Relaxed point defects in Ba8Fe3GaS16 (Pm)

Each is one defect in a periodic cell, named by the atoms that it adds and removes. Nearby atoms may have rearranged, and its site needn't be the most stable one. Unless it was free, the lattice is the bulk crystal's, which may come from another functional.

One S vacancy (Ba16Fe6Ga2S31, net moment 8.1 μB), relaxed in r2SCAN+rVV10:
55
Lattice="9.1672 -6.4857 0.0814 9.1672 6.4857 0.0814 -18.1187 0 11.9012" pbc="T T T"
Ga 6.173 3.461 0.908
Ga 6.401 -3.048 0.989
Ba 10.108 3.259 1.03
Ba 9.918 -3.143 1.104
S 1.394 0.001 1.218
S 4.164 -3.183 1.351
S 10.711 0.102 1.367
S 4.105 3.113 1.422
S 7.383 -1.091 1.571
S 7.305 -4.813 2.07
Ba 4.416 -0.072 2.082
Ba 13.698 0.089 2.232
S 7.348 4.687 2.22
Ba 0.073 0.033 4.087
Ba 9.276 -0.044 4.162
S 2.933 5.004 4.537
S 2.942 -4.999 4.57
S 2.892 -1.499 4.555
S 2.901 1.476 4.552
S 6.251 0.08 4.727
S -0.234 -3.31 4.844
Ba 5.708 -3.205 4.801
S -0.212 3.274 4.797
S -2.938 -0.005 4.879
Ba 5.645 3.256 4.965
Fe 1.917 -3.262 5.305
Fe 1.939 3.248 5.286
Fe -2.326 -0.001 6.914
Fe 6.833 0.009 6.862
S -9.321 -0.025 7.216
S -0.171 -0.005 7.346
S 2.528 -3.249 7.368
Ba -6.129 -0.01 7.398
S 2.556 3.23 7.351
Ba 3.088 -0.018 7.477
S -3.334 1.765 7.573
S -3.288 -1.751 7.717
S -3.288 4.757 7.71
S -3.271 -4.758 7.758
Ba -0.478 3.177 8.012
Ba -0.474 -3.23 8.062
S -7.659 -4.774 10.138
Ba -4.835 -3.304 10.093
S -7.594 1.627 10.098
Ba -4.802 3.209 10.1
S -7.669 4.788 10.12
S -7.613 -1.713 10.164
Ba -10.55 -0.175 10.364
S -10.966 -3.36 10.758
S -13.711 -0.02 10.769
S -4.436 -0.1 10.957
Fe -15.908 0.001 11.046
S -10.864 2.985 10.985
Fe -6.673 -0.021 11.181
Ba -1.174 0.039 11.262
